Relaxed structures from a DFT study of a free-standing 1.34 nm thick (010) film of NiSi (Pnma); 8 atomic layers

They can include metastable forms, forms that only their symmetry keeps from distorting, and reference structures, such as a clean host or a free molecule. Many lattices were held, and may come from another functional.

A film (16 Ni and 16 Si atoms), relaxed in PBEsol:
32
Lattice="5.1166 0 0 0 5.5713 0 0 0 26.7" pbc="T T F"
Si 4.227 0.393 7.596
Si 1.668 2.392 7.596
Ni 5.053 3.84 7.666
Ni 2.495 4.517 7.666
Ni 2.606 1.059 9.21
Ni 0.048 1.727 9.21
Si 3.498 3.253 9.2
Si 0.94 5.104 9.2
Si 4.2 0.465 10.855
Si 1.642 2.321 10.855
Ni 5.072 3.829 10.883
Ni 2.514 4.528 10.883
Ni 2.61 1.048 12.528
Ni 0.051 1.737 12.528
Si 3.473 3.243 12.52
Si 0.915 5.114 12.52
Si 4.202 0.457 14.18
Si 1.643 2.329 14.18
Ni 5.065 3.834 14.172
Ni 2.507 4.523 14.172
Ni 2.602 1.043 15.817
Ni 0.044 1.742 15.817
Si 3.475 3.251 15.845
Si 0.916 5.106 15.845
Si 4.177 0.467 17.5
Si 1.618 2.318 17.5
Ni 5.069 3.844 17.49
Ni 2.51 4.513 17.49
Ni 2.622 1.054 19.034
Ni 0.063 1.732 19.034
Si 3.448 3.179 19.104
Si 0.89 5.178 19.104

A film (16 Ni and 16 Si atoms), relaxed in r2SCAN:
32
Lattice="5.1166 0 0 0 5.5713 0 0 0 26.7" pbc="T T F"
Si 4.228 0.382 7.59
Si 1.669 2.404 7.59
Ni 5.056 3.841 7.665
Ni 2.498 4.516 7.665
Ni 2.6 1.066 9.201
Ni 0.041 1.72 9.201
Si 3.494 3.245 9.191
Si 0.936 5.112 9.191
Si 4.202 0.457 10.853
Si 1.644 2.328 10.853
Ni 5.08 3.838 10.88
Ni 2.522 4.519 10.88
Ni 2.603 1.053 12.526
Ni 0.045 1.732 12.526
Si 3.473 3.236 12.523
Si 0.915 5.121 12.523
Si 4.201 0.451 14.177
Si 1.643 2.335 14.177
Ni 5.072 3.839 14.174
Ni 2.513 4.518 14.174
Ni 2.595 1.052 15.82
Ni 0.037 1.733 15.82
Si 3.472 3.243 15.847
Si 0.914 5.114 15.847
Si 4.181 0.46 17.509
Si 1.622 2.326 17.509
Ni 5.075 3.852 17.499
Ni 2.517 4.505 17.499
Ni 2.618 1.055 19.035
Ni 0.06 1.731 19.035
Si 3.447 3.168 19.11
Si 0.889 5.189 19.11
